Relaxed structures from a DFT study of As substituting for Si at the coincidence interface of B20 CoSi(001) with Ti-terminated TiN(111)

They can include metastable forms and reference structures, such as a clean host or a free molecule. Learned potentials proposed many of the starting structures, and made any amorphous part.

A slab (AsCo72N45Si71Ti60, net moment 7.5 μB), relaxed in r2SCAN with the first 54 atoms held:
249
Lattice="8.7644 0 0 -4.3822 13.1466 0 0 0 34.04" pbc="T T F"
N 2.917 3.534 12.516
N 0.014 3.611 12.501
N -1.472 6.168 12.519
N 1.44 6.208 12.533
N 4.38 0.949 12.618
N 1.45 0.997 12.553
N 7.294 0.954 12.572
N 5.823 3.569 12.569
N 4.365 6.162 12.551
N -0.006 8.824 12.609
N 2.901 8.774 12.597
N 5.819 8.817 12.614
N -1.475 11.44 12.634
N 4.403 11.509 12.608
N 1.457 11.472 12.668
Ti 7.329 2.768 13.596
Ti 2.895 5.268 13.582
Ti 2.973 10.552 13.641
Ti 0.004 0.122 13.714
Ti 2.877 0.099 13.688
Ti -0.015 5.352 13.735
Ti -1.472 7.897 13.672
Ti 5.854 0.094 13.85
Ti 4.371 2.693 13.777
Ti 1.453 2.789 13.754
Ti 5.835 5.296 13.75
Ti 1.444 7.903 13.841
Ti 4.337 7.865 13.765
Ti -2.953 10.542 13.784
Ti -0.01 10.596 13.877
Si 2.731 1.835 15.731
Co -0.924 4.048 15.664
Co 3.558 4.154 15.66
Si 2.69 6.474 15.738
Si 6.923 1.785 15.807
Si -1.687 6.347 15.753
Co -0.784 8.612 15.798
Co 3.519 8.699 15.791
Co -0.718 12.825 15.825
Co 3.406 12.785 15.813
Si -1.666 10.73 15.935
Si 2.469 10.727 15.968
Si 1.313 4.169 16.13
Si -3.056 12.839 16.119
Si 5.69 4.057 16.34
Si 5.723 8.518 16.328
Co 0.435 1.923 16.429
Co 0.453 6.366 16.543
Co 4.849 6.366 16.525
Si 1.326 8.508 16.544
Co 4.838 10.729 16.612
Si 1.307 12.811 16.645
Co 4.795 1.92 16.656
Co 0.402 10.696 16.824
As 0.225 3.786 4.599
Ti -0.007 0.069 6.529
Ti 2.917 0.079 6.535
Ti 5.837 0.082 6.528
Ti 1.445 2.709 6.496
Ti 4.375 2.707 6.51
Ti 7.316 2.73 6.478
Ti -0.02 5.353 6.501
Ti 2.893 5.35 6.477
Ti 5.822 5.366 6.502
Ti -1.471 7.993 6.529
Ti 1.443 7.993 6.524
Ti 4.367 7.977 6.524
Ti -2.936 10.611 6.531
Ti -0.01 10.608 6.533
Ti 2.918 10.611 6.533
N -0.014 1.827 7.622
N 2.939 1.817 7.644
N 5.829 1.824 7.63
N -1.48 4.466 7.615
N 1.451 4.468 7.638
N 4.367 4.472 7.612
N 2.908 7.098 7.634
N 5.83 7.105 7.646
N -0.012 7.136 7.653
N -1.473 9.732 7.663
N 1.452 9.732 7.662
N 4.371 9.724 7.658
N -2.926 12.35 7.663
N -0.006 12.35 7.664
N 2.912 12.351 7.66
Ti -0.016 3.578 8.825
Ti 2.926 3.573 8.839
Ti 5.834 3.568 8.828
Ti -1.47 6.218 8.848
Ti 1.451 6.228 8.839
Ti 4.367 6.207 8.837
Ti 4.378 0.946 8.862
Ti 1.456 0.956 8.857
Ti 7.293 0.955 8.857
Ti -2.932 8.849 8.878
Ti 2.909 8.845 8.873
Ti -0.011 8.852 8.877
Ti -1.465 11.472 8.887
Ti 1.454 11.469 8.884
Ti 4.373 11.47 8.874
N -0.008 0.076 10.123
N 2.921 0.065 10.127
N 5.832 0.068 10.138
N 1.457 2.703 10.091
N 4.38 2.698 10.097
N 7.289 2.703 10.093
N -0.011 5.346 10.091
N 2.911 5.331 10.08
N 5.83 5.335 10.087
N -1.476 7.967 10.123
N 1.448 7.972 10.126
N 4.371 7.965 10.118
N -2.929 10.59 10.141
N 2.909 10.588 10.141
N -0.008 10.593 10.155
Ti 0.006 1.83 11.339
Ti 1.437 4.447 11.301
Ti 4.393 4.444 11.343
Ti -1.482 4.471 11.338
Ti 2.917 1.824 11.358
Ti 5.826 1.813 11.358
Ti -0.005 7.092 11.364
Ti 2.907 7.093 11.362
Ti 5.818 7.078 11.368
Ti -1.464 9.724 11.419
Ti 1.437 9.721 11.421
Ti 4.372 9.715 11.396
Ti -2.938 12.326 11.364
Ti 0.009 12.326 11.438
Ti 2.91 12.356 11.4
Co 2.559 0.958 17.848
Co -1.782 5.373 17.844
Co 2.593 5.375 17.804
Co 7.019 0.998 17.944
Si -0.875 3.223 17.88
Si 3.454 3.243 17.884
Si -0.892 7.61 17.941
Si 3.507 7.627 17.928
Co -1.811 9.732 17.966
Co 2.615 9.762 18.01
Si -0.923 12.006 18.041
Si 3.51 11.986 18.013
Si 0.465 1.04 18.706
Si 0.474 5.402 18.676
Si 4.841 5.405 18.676
Si 4.835 1.048 18.782
Co 1.345 3.159 18.76
Co 5.74 3.174 18.787
Co 1.358 7.538 18.811
Co 5.729 7.533 18.799
Si 4.842 9.793 18.773
Si 0.469 9.78 18.858
Co -3.042 11.931 18.86
Co 1.355 11.948 18.903
Co -0.842 4.099 20.046
Co 3.521 4.098 20.039
Si 2.643 1.869 20.128
Si 7.046 1.874 20.145
Si -1.722 6.22 20.115
Si 2.663 6.221 20.113
Co -0.862 8.45 20.106
Co 3.536 8.456 20.105
Co -0.87 12.884 20.126
Co 3.543 12.881 20.126
Si -1.732 10.613 20.184
Si 2.67 10.623 20.196
Si 1.288 4.045 20.927
Si 5.666 4.048 20.924
Co 0.424 1.916 21.01
Co 4.79 1.918 21.01
Co 0.42 6.274 20.991
Co 4.796 6.271 20.99
Si 1.295 8.407 20.97
Si 5.673 8.409 20.961
Co 0.41 10.669 21.047
Co 4.801 10.667 21.036
Si -3.101 12.821 20.986
Si 1.28 12.825 20.998
Co 2.595 1.001 22.299
Co 6.979 1.001 22.297
Si -0.907 3.228 22.318
Si 3.475 3.232 22.336
Co 2.6 5.354 22.274
Co 6.973 5.36 22.263
Si -0.903 7.591 22.338
Si 3.484 7.591 22.338
Co -1.783 9.737 22.303
Co 2.601 9.736 22.304
Si -0.909 11.998 22.359
Si 3.479 11.996 22.356
Si 0.467 5.417 23.141
Si 4.846 5.408 23.146
Si 4.847 1.05 23.169
Si 0.461 1.052 23.169
Co 1.34 3.187 23.212
Co 5.717 3.176 23.196
Co 5.719 7.547 23.205
Co 1.339 7.551 23.207
Si 0.467 9.795 23.164
Si 4.852 9.794 23.159
Co -3.043 11.947 23.222
Co 1.335 11.95 23.222
Co -0.857 4.112 24.426
Co 3.535 4.108 24.491
Co -0.845 8.483 24.479
Co 3.538 8.485 24.474
Co -0.849 12.883 24.489
Co 3.538 12.869 24.475
Si 2.637 1.876 24.574
Si 7.039 1.896 24.608
Si -1.741 6.233 24.558
Si 2.642 6.231 24.551
Si -1.734 10.627 24.559
Si 2.651 10.63 24.558
Co 0.403 1.881 25.373
Co 4.772 1.899 25.395
Si 1.194 4.047 25.404
Si 5.703 4.051 25.358
Co 0.39 6.29 25.365
Co 4.776 6.275 25.366
Si 1.285 8.43 25.361
Si 5.666 8.421 25.364
Co 4.788 10.649 25.368
Co 0.397 10.65 25.37
Si -3.103 12.816 25.37
Si 1.276 12.811 25.372
Co 2.654 9.721 26.648
Co 7.014 0.893 26.659
Co 2.638 0.966 26.68
Co 2.635 5.342 26.652
Co -1.722 5.363 26.682
Co -1.734 9.718 26.652
Si 3.483 3.206 26.945
Si -0.848 7.586 26.946
Si 3.528 7.574 26.92
Si 3.519 11.929 26.924
Si -0.864 11.958 26.923
Co 5.716 3.182 27.449
Si 0.45 0.925 27.485
Si 4.883 0.933 27.549
Co 1.243 3.148 27.477
Si 4.88 5.368 27.537
Co 1.346 7.537 27.475
Co 5.714 7.527 27.488
Si 0.509 9.718 27.533
Si 4.888 9.722 27.533
Co -3.052 11.891 27.483
Co 1.321 11.877 27.487
Si 0.49 5.398 27.555

A slab (AsCo72N45Si71Ti60, net moment 9 μB), relaxed in r2SCAN with the first 54 atoms held:
249
Lattice="8.7644 0 0 -4.3822 13.1466 0 0 0 34.04" pbc="T T F"
N 2.917 3.534 12.516
N 0.014 3.611 12.501
N -1.472 6.168 12.519
N 1.44 6.208 12.533
N 4.38 0.949 12.618
N 1.45 0.997 12.553
N 7.294 0.954 12.572
N 5.823 3.569 12.569
N 4.365 6.162 12.551
N -0.006 8.824 12.609
N 2.901 8.774 12.597
N 5.819 8.817 12.614
N -1.475 11.44 12.634
N 4.403 11.509 12.608
N 1.457 11.472 12.668
Ti 7.329 2.768 13.596
Ti 2.895 5.268 13.582
Ti 2.973 10.552 13.641
Ti 0.004 0.122 13.714
Ti 2.877 0.099 13.688
Ti -0.015 5.352 13.735
Ti -1.472 7.897 13.672
Ti 5.854 0.094 13.85
Ti 4.371 2.693 13.777
Ti 1.453 2.789 13.754
Ti 5.835 5.296 13.75
Ti 1.444 7.903 13.841
Ti 4.337 7.865 13.765
Ti -2.953 10.542 13.784
Ti -0.01 10.596 13.877
Si 2.731 1.835 15.731
Co -0.924 4.048 15.664
Co 3.558 4.154 15.66
Si 2.69 6.474 15.738
Si 6.923 1.785 15.807
Si -1.687 6.347 15.753
Co -0.784 8.612 15.798
Co 3.519 8.699 15.791
Co -0.718 12.825 15.825
Co 3.406 12.785 15.813
Si -1.666 10.73 15.935
Si 2.469 10.727 15.968
Si 1.313 4.169 16.13
Si -3.056 12.839 16.119
Si 5.69 4.057 16.34
Si 5.723 8.518 16.328
Co 0.435 1.923 16.429
Co 0.453 6.366 16.543
Co 4.849 6.366 16.525
Si 1.326 8.508 16.544
Co 4.838 10.729 16.612
Si 1.307 12.811 16.645
Co 4.795 1.92 16.656
Co 0.402 10.696 16.824
Ti -0.01 0.081 6.525
Ti 2.912 0.08 6.526
Ti 5.834 0.082 6.527
Ti 1.451 2.716 6.506
Ti 4.373 2.715 6.508
Ti 7.297 2.717 6.51
Ti -0.01 5.357 6.502
Ti 2.912 5.357 6.504
Ti 5.835 5.36 6.505
Ti -1.471 7.991 6.52
Ti 1.449 7.992 6.52
Ti 4.374 7.991 6.52
Ti -2.931 10.608 6.531
Ti -0.01 10.608 6.534
Ti 2.913 10.61 6.536
N -0.01 1.831 7.635
N 2.916 1.831 7.636
N 5.833 1.831 7.638
N -1.472 4.468 7.623
N 1.453 4.468 7.624
N 4.373 4.469 7.624
N -0.011 7.105 7.639
N 2.912 7.104 7.637
N 5.833 7.106 7.642
N -1.47 9.73 7.661
N 1.451 9.73 7.662
N 4.371 9.729 7.66
N 2.91 12.35 7.658
N -2.928 12.35 7.658
N -0.009 12.35 7.66
Ti -0.012 3.582 8.833
Ti 2.918 3.58 8.838
Ti 5.832 3.575 8.835
Ti -1.471 6.214 8.844
Ti 1.453 6.214 8.834
Ti 4.37 6.211 8.841
Ti 4.373 0.946 8.862
Ti 7.293 0.949 8.858
Ti 1.454 0.953 8.853
Ti -2.93 8.847 8.875
Ti -0.011 8.845 8.874
Ti 2.909 8.843 8.872
Ti -1.464 11.472 8.884
Ti 1.45 11.469 8.883
Ti 4.373 11.471 8.874
N -0.009 0.074 10.124
N 2.921 0.064 10.126
N 5.829 0.068 10.136
N 1.457 2.704 10.092
N 4.378 2.697 10.097
N 7.291 2.704 10.094
N -0.009 5.345 10.091
N 2.914 5.334 10.084
N 5.83 5.337 10.091
N -1.475 7.966 10.121
N 1.448 7.971 10.124
N 4.372 7.966 10.118
N -2.929 10.59 10.139
N 2.908 10.589 10.14
N -0.009 10.589 10.151
Ti 0.006 1.829 11.339
Ti 1.438 4.448 11.306
Ti 4.392 4.443 11.346
Ti -1.482 4.471 11.341
Ti 2.917 1.825 11.356
Ti 5.827 1.812 11.358
Ti -0.004 7.092 11.362
Ti 2.906 7.094 11.361
Ti 5.819 7.078 11.368
Ti -1.464 9.723 11.417
Ti 1.437 9.722 11.421
Ti 4.372 9.714 11.395
Ti -2.937 12.325 11.366
Ti 0.008 12.326 11.438
Ti 2.908 12.355 11.401
Co 2.559 0.958 17.848
Co -1.782 5.374 17.843
Co 2.593 5.375 17.805
Co 7.019 0.997 17.944
Si -0.875 3.223 17.879
Si 3.454 3.243 17.884
Si -0.892 7.61 17.941
Si 3.506 7.627 17.927
Co -1.81 9.732 17.966
Co 2.616 9.761 18.011
Si -0.923 12.005 18.041
Si 3.509 11.985 18.012
Si 0.465 1.038 18.705
Si 0.474 5.403 18.675
Si 4.841 5.405 18.676
Si 4.834 1.047 18.781
Co 1.345 3.159 18.76
Co 5.739 3.174 18.788
Co 1.358 7.539 18.812
Co 5.729 7.534 18.8
Si 4.842 9.793 18.774
Si 0.469 9.78 18.857
Co -3.042 11.93 18.86
Co 1.354 11.947 18.903
Co -0.843 4.099 20.044
Co 3.519 4.099 20.039
Si 2.642 1.868 20.127
Si 7.046 1.873 20.143
Si -1.722 6.219 20.115
Si 2.663 6.223 20.112
Co -0.863 8.45 20.108
Co 3.536 8.457 20.106
Co -0.872 12.882 20.128
Co 3.543 12.879 20.125
Si -1.734 10.612 20.186
Si 2.669 10.623 20.197
Si 1.288 4.047 20.925
Si 5.667 4.05 20.923
Co 0.422 1.915 21.007
Co 4.79 1.917 21.006
Co 0.416 6.274 20.989
Co 4.8 6.272 20.986
Si 1.294 8.408 20.972
Si 5.673 8.411 20.963
Co 0.409 10.666 21.047
Co 4.802 10.665 21.037
Si -3.102 12.82 20.986
Si 1.28 12.823 20.998
Co 2.596 1.001 22.297
Co 6.987 0.996 22.292
Si -0.906 3.229 22.315
Si 3.471 3.233 22.324
Co -1.785 5.357 22.272
Co 2.603 5.361 22.269
Si -0.903 7.592 22.339
Si 3.484 7.594 22.337
Co -1.782 9.737 22.308
Co 2.604 9.739 22.306
Si -0.911 11.994 22.359
Si 3.481 11.994 22.358
Si 0.47 5.415 23.133
Si 4.844 5.411 23.136
Si 0.459 1.045 23.167
Si 4.844 1.045 23.153
Co 1.327 3.175 23.207
Co 5.721 3.185 23.194
Co 1.335 7.55 23.209
Co 5.718 7.547 23.208
Si 0.467 9.791 23.165
Si 4.85 9.793 23.163
Co -3.048 11.947 23.226
Co 1.334 11.946 23.222
Co -0.847 4.113 24.446
Co 3.533 4.104 24.476
Si 2.651 6.241 24.543
Co -0.841 8.474 24.487
Co 3.542 8.48 24.486
Co -0.846 12.877 24.489
Co 3.539 12.872 24.497
Si 2.638 1.87 24.562
Si 7.027 1.859 24.551
Si -1.734 6.235 24.558
Si -1.733 10.622 24.561
Si 2.65 10.624 24.558
Co 0.373 1.915 25.422
Co 4.789 1.888 25.375
Si 1.284 4.048 25.363
Si 5.653 4.045 25.354
Co 0.401 6.263 25.381
Co 4.787 6.264 25.371
Si 1.286 8.422 25.367
Si 5.668 8.417 25.365
Co 0.402 10.647 25.378
Co 4.784 10.646 25.383
Si -3.105 12.807 25.373
Si 1.281 12.804 25.372
Co 2.645 5.345 26.647
Co 2.643 0.949 26.654
Co 7.022 0.931 26.682
Co -1.736 5.31 26.668
Co -1.735 9.708 26.654
Co 2.648 9.718 26.656
Si 3.512 3.197 26.907
Si -0.856 7.568 26.93
Si 3.526 7.577 26.913
Si -0.863 11.941 26.921
Si 3.517 11.94 26.931
As -0.867 3.141 27.278
Si 4.854 0.941 27.526
Co 1.351 3.139 27.523
Co 5.655 3.135 27.499
Si 4.863 5.35 27.531
Co 1.34 7.546 27.499
Co 5.713 7.503 27.486
Si 0.502 9.728 27.544
Si 4.889 9.703 27.541
Co -3.049 11.864 27.497
Co 1.32 11.893 27.497
Si 0.547 0.892 27.56
Si 0.544 5.414 27.554

A slab (Co72N45Si72Ti60, net moment 9.3 μB), relaxed in r2SCAN with the first 54 atoms held:
249
Lattice="8.7644 0 0 -4.3822 13.1466 0 0 0 34.04" pbc="T T F"
N 2.917 3.534 12.516
N 0.014 3.611 12.501
N -1.472 6.168 12.519
N 1.44 6.208 12.533
N 4.38 0.949 12.618
N 1.45 0.997 12.553
N 7.294 0.954 12.572
N 5.823 3.569 12.569
N 4.365 6.162 12.551
N -0.006 8.824 12.609
N 2.901 8.774 12.597
N 5.819 8.817 12.614
N -1.475 11.44 12.634
N 4.403 11.509 12.608
N 1.457 11.472 12.668
Ti 7.329 2.768 13.596
Ti 2.895 5.268 13.582
Ti 2.973 10.552 13.641
Ti 0.004 0.122 13.714
Ti 2.877 0.099 13.688
Ti -0.015 5.352 13.735
Ti -1.472 7.897 13.672
Ti 5.854 0.094 13.85
Ti 4.371 2.693 13.777
Ti 1.453 2.789 13.754
Ti 5.835 5.296 13.75
Ti 1.444 7.903 13.841
Ti 4.337 7.865 13.765
Ti -2.953 10.542 13.784
Ti -0.01 10.596 13.877
Si 2.731 1.835 15.731
Co -0.924 4.048 15.664
Co 3.558 4.154 15.66
Si 2.69 6.474 15.738
Si 6.923 1.785 15.807
Si -1.687 6.347 15.753
Co -0.784 8.612 15.798
Co 3.519 8.699 15.791
Co -0.718 12.825 15.825
Co 3.406 12.785 15.813
Si -1.666 10.73 15.935
Si 2.469 10.727 15.968
Si 1.313 4.169 16.13
Si -3.056 12.839 16.119
Si 5.69 4.057 16.34
Si 5.723 8.518 16.328
Co 0.435 1.923 16.429
Co 0.453 6.366 16.543
Co 4.849 6.366 16.525
Si 1.326 8.508 16.544
Co 4.838 10.729 16.612
Si 1.307 12.811 16.645
Co 4.795 1.92 16.656
Co 0.402 10.696 16.824
Ti -0.01 0.081 6.526
Ti 2.912 0.08 6.527
Ti 5.834 0.082 6.528
Ti 1.451 2.716 6.506
Ti 4.373 2.715 6.508
Ti 7.296 2.717 6.51
Ti -0.01 5.357 6.502
Ti 2.912 5.357 6.505
Ti 5.835 5.36 6.506
Ti -1.471 7.991 6.52
Ti 1.449 7.992 6.521
Ti 4.374 7.991 6.521
Ti -2.931 10.608 6.532
Ti -0.01 10.608 6.534
Ti 2.913 10.61 6.536
N -0.01 1.831 7.635
N 2.916 1.831 7.636
N 5.833 1.831 7.638
N -1.472 4.468 7.623
N 1.453 4.468 7.624
N 4.373 4.469 7.624
N -0.011 7.105 7.639
N 2.912 7.104 7.638
N 5.833 7.106 7.642
N -1.47 9.73 7.661
N 1.451 9.73 7.662
N 4.371 9.729 7.66
N 2.91 12.35 7.659
N -2.928 12.35 7.658
N -0.009 12.35 7.66
Ti -0.012 3.582 8.833
Ti 2.917 3.58 8.838
Ti 5.832 3.575 8.836
Ti -1.471 6.214 8.845
Ti 1.453 6.214 8.834
Ti 4.37 6.211 8.841
Ti 4.373 0.946 8.862
Ti 7.293 0.949 8.858
Ti 1.454 0.953 8.853
Ti -2.93 8.847 8.875
Ti -0.011 8.845 8.874
Ti 2.91 8.843 8.872
Ti -1.464 11.472 8.885
Ti 1.45 11.469 8.883
Ti 4.373 11.471 8.874
N -0.009 0.074 10.124
N 2.921 0.064 10.126
N 5.829 0.068 10.136
N 1.457 2.703 10.093
N 4.378 2.697 10.097
N 7.291 2.704 10.094
N -0.01 5.345 10.091
N 2.915 5.334 10.084
N 5.83 5.337 10.091
N -1.475 7.966 10.121
N 1.448 7.971 10.124
N 4.372 7.966 10.119
N -2.929 10.59 10.14
N 2.908 10.589 10.141
N -0.009 10.589 10.152
Ti 0.006 1.829 11.339
Ti 1.438 4.448 11.306
Ti 4.392 4.443 11.346
Ti -1.482 4.471 11.341
Ti 2.917 1.825 11.356
Ti 5.827 1.812 11.358
Ti -0.004 7.092 11.363
Ti 2.906 7.094 11.361
Ti 5.819 7.078 11.369
Ti -1.464 9.723 11.417
Ti 1.437 9.722 11.421
Ti 4.372 9.714 11.395
Ti -2.937 12.325 11.366
Ti 0.008 12.326 11.438
Ti 2.908 12.355 11.401
Co 2.559 0.958 17.848
Co -1.782 5.374 17.844
Co 2.593 5.376 17.804
Co 7.019 0.998 17.944
Si -0.875 3.223 17.88
Si 3.455 3.244 17.883
Si -0.892 7.61 17.942
Si 3.506 7.627 17.928
Co -1.811 9.732 17.966
Co 2.615 9.761 18.011
Si -0.923 12.005 18.041
Si 3.509 11.985 18.012
Si 0.465 1.039 18.705
Si 0.474 5.404 18.676
Si 4.842 5.405 18.677
Si 4.835 1.047 18.78
Co 1.345 3.159 18.759
Co 5.74 3.175 18.788
Co 1.358 7.539 18.812
Co 5.729 7.533 18.801
Si 4.842 9.793 18.774
Si 0.469 9.78 18.858
Co -3.042 11.93 18.859
Co 1.355 11.947 18.903
Co -0.843 4.101 20.045
Co 3.521 4.099 20.038
Si 2.643 1.868 20.125
Si 7.047 1.874 20.143
Si -1.723 6.219 20.118
Si 2.663 6.223 20.113
Co -0.863 8.45 20.109
Co 3.536 8.457 20.106
Co -0.87 12.882 20.125
Co 3.545 12.879 20.124
Si -1.733 10.612 20.186
Si 2.669 10.622 20.197
Si 1.29 4.048 20.925
Si 5.669 4.051 20.927
Co 0.422 1.917 21.004
Co 4.791 1.917 21.004
Co 0.418 6.274 20.99
Co 4.796 6.272 20.985
Si 1.294 8.407 20.974
Si 5.672 8.41 20.965
Co 0.41 10.665 21.047
Co 4.801 10.666 21.036
Si -3.101 12.819 20.985
Si 1.28 12.822 20.998
Co 2.602 0.998 22.291
Co 6.987 0.997 22.29
Si -0.902 3.233 22.324
Si 3.475 3.233 22.323
Co -1.778 5.36 22.272
Co 2.604 5.361 22.271
Si -0.902 7.592 22.341
Si 3.484 7.593 22.34
Co -1.782 9.736 22.307
Co 2.604 9.738 22.307
Si -0.91 11.993 22.36
Si 3.48 11.993 22.358
Si 0.468 5.412 23.137
Si 4.849 5.412 23.136
Si 0.464 1.042 23.152
Si 4.845 1.043 23.153
Co 1.337 3.18 23.198
Co 5.718 3.181 23.195
Co 1.335 7.551 23.21
Co 5.717 7.551 23.21
Si 0.468 9.793 23.169
Si 4.85 9.793 23.166
Co -3.048 11.944 23.223
Co 1.334 11.945 23.221
Co -0.844 4.105 24.475
Co 3.538 4.106 24.474
Si -1.734 6.238 24.548
Si 2.648 6.239 24.548
Co -0.844 8.481 24.488
Co 3.538 8.481 24.488
Co -0.844 12.874 24.491
Co 3.538 12.874 24.491
Si 2.646 1.867 24.553
Si 7.028 1.867 24.552
Si -1.735 10.624 24.564
Si 2.647 10.625 24.563
Co 0.399 1.89 25.377
Co 4.781 1.89 25.376
Si 1.28 4.041 25.362
Si 5.663 4.04 25.36
Co 0.4 6.265 25.373
Co 4.782 6.265 25.372
Si 1.283 8.418 25.372
Si 5.664 8.419 25.371
Co 0.4 10.648 25.385
Co 4.782 10.649 25.385
Si -3.103 12.807 25.375
Si 1.28 12.807 25.375
Co 2.64 0.957 26.657
Co 7.023 0.957 26.657
Co -1.741 5.334 26.65
Co 2.642 5.334 26.65
Co -1.74 9.715 26.661
Co 2.641 9.716 26.661
Si -0.869 3.191 26.918
Si 3.514 3.191 26.917
Si -0.869 7.567 26.918
Si 3.514 7.568 26.917
Si -0.871 11.956 26.922
Si 3.512 11.956 26.923
Si 0.499 0.96 27.541
Si 4.881 0.959 27.54
Co 1.32 3.132 27.491
Co 5.702 3.132 27.49
Si 0.499 5.337 27.536
Si 4.882 5.336 27.535
Co 1.32 7.508 27.494
Co 5.701 7.508 27.494
Si 0.499 9.716 27.545
Si 4.883 9.718 27.546
Co -3.065 11.895 27.5
Co 1.318 11.894 27.498
